Relaxed surfaces of La3Ni2B2N3 (I4/mmm)

Miller indices refer to the conventional cell with roughly a = 3.7 Å, c = 20.5 Å. A slab's termination, or an adsorbate's site, needn't be the most stable one. Unless it was free, the lattice is the bulk crystal's, which may come from another functional.

A (001) slab with LaN beyond the crystal's formula (B2La4N4Ni2), relaxed in r2SCAN+rVV10:
12
Lattice="3.7506 0 0 0 3.7506 0 0 0 25.5606" pbc="T T F"
La 0 0 7.841
N 1.875 1.875 7.979
N 0 0 10.296
La 1.875 1.875 10.418
B 0 0 11.751
Ni 1.875 0 12.78
Ni 0 1.875 12.78
B 1.875 1.875 13.809
La 0 0 15.142
N 1.875 1.875 15.265
N 0 0 17.581
La 1.875 1.875 17.72

A (001) slab with B2La2N2Ni2 beyond the crystal's formula (B4La5N5Ni4), relaxed in r2SCAN+rVV10:
18
Lattice="3.7506 0 0 0 3.7506 0 0 0 30.4101" pbc="T T F"
N 0 0 7.747
La 1.875 1.875 7.889
B 0 0 9.187
Ni 1.875 0 10.211
Ni 0 1.875 10.211
B 1.875 1.875 11.224
La 0 0 12.604
N 1.875 1.875 12.668
N 0 0 15.205
La 1.875 1.875 15.205
N 1.875 1.875 17.743
La 0 0 17.806
B 1.875 1.875 19.186
Ni 1.875 0 20.199
Ni 0 1.875 20.199
B 0 0 21.223
La 1.875 1.875 22.521
N 0 0 22.663

A (001) slab with La2 beyond the crystal's formula (B4La8N6Ni4), relaxed in r2SCAN+rVV10:
22
Lattice="3.7506 0 0 0 7.5012 0 0 0 25.5606" pbc="T T F"
La 0 3.95 7.899
La 0 7.313 7.91
N 1.875 5.626 7.964
N 0 3.759 10.271
N 0 7.493 10.286
La 1.875 1.874 10.464
La 1.875 5.627 10.516
B 0 0.012 11.749
B 0 3.739 11.732
Ni 1.875 0.024 12.769
Ni 0 1.897 12.775
Ni 1.875 3.729 12.786
Ni 0 5.602 12.792
B 1.875 1.887 13.829
B 1.875 5.614 13.812
La 0 7.5 15.045
La 0 3.752 15.096
N 1.875 1.867 15.29
N 1.875 5.634 15.275
N 0 0 17.597
La 1.875 1.676 17.662
La 1.875 5.814 17.651

A (001) slab with La6N4 beyond the crystal's formula (B4La12N10Ni4), relaxed in r2SCAN+rVV10:
30
Lattice="3.7506 0 0 0 7.5012 0 0 0 30.7538" pbc="T T F"
La 0 0.19 7.893
La 0 3.56 7.895
N 1.875 1.876 7.973
N 0 3.753 10.217
N 0 7.496 10.212
La 1.875 1.873 10.502
La 1.875 5.626 10.455
N 1.875 5.625 12.878
N 1.875 1.877 12.983
La 0 3.752 13.061
La 0 7.497 13.067
B 1.875 5.618 14.342
B 1.875 1.883 14.428
Ni 0 1.894 15.397
Ni 1.875 3.77 15.393
Ni 0 5.607 15.36
Ni 1.875 7.483 15.356
B 0 7.494 16.326
B 0 3.759 16.412
La 1.875 1.88 17.687
La 1.875 5.624 17.692
N 0 7.5 17.771
N 0 3.751 17.876
La 0 0.002 20.252
La 0 3.751 20.299
N 1.875 1.88 20.542
N 1.875 5.623 20.537
N 0 -0.001 22.781
La 1.875 1.686 22.861
La 1.875 5.816 22.859

A (001) slab with La3N3 beyond the crystal's formula (B2La6N6Ni2), relaxed in r2SCAN+rVV10:
16
Lattice="3.7506 0 0 0 3.7506 0 0 0 30.7538" pbc="T T F"
La 0 0 7.827
N 1.875 1.875 7.967
N 0 0 10.301
La 1.875 1.875 10.366
La 0 0 13.006
N 1.875 1.875 12.953
B 1.875 1.875 14.398
Ni 1.875 0 15.377
Ni 0 1.875 15.377
B 0 0 16.356
La 1.875 1.875 17.748
N 0 0 17.801
La 0 0 20.388
N 1.875 1.875 20.452
N 0 0 22.787
La 1.875 1.875 22.927
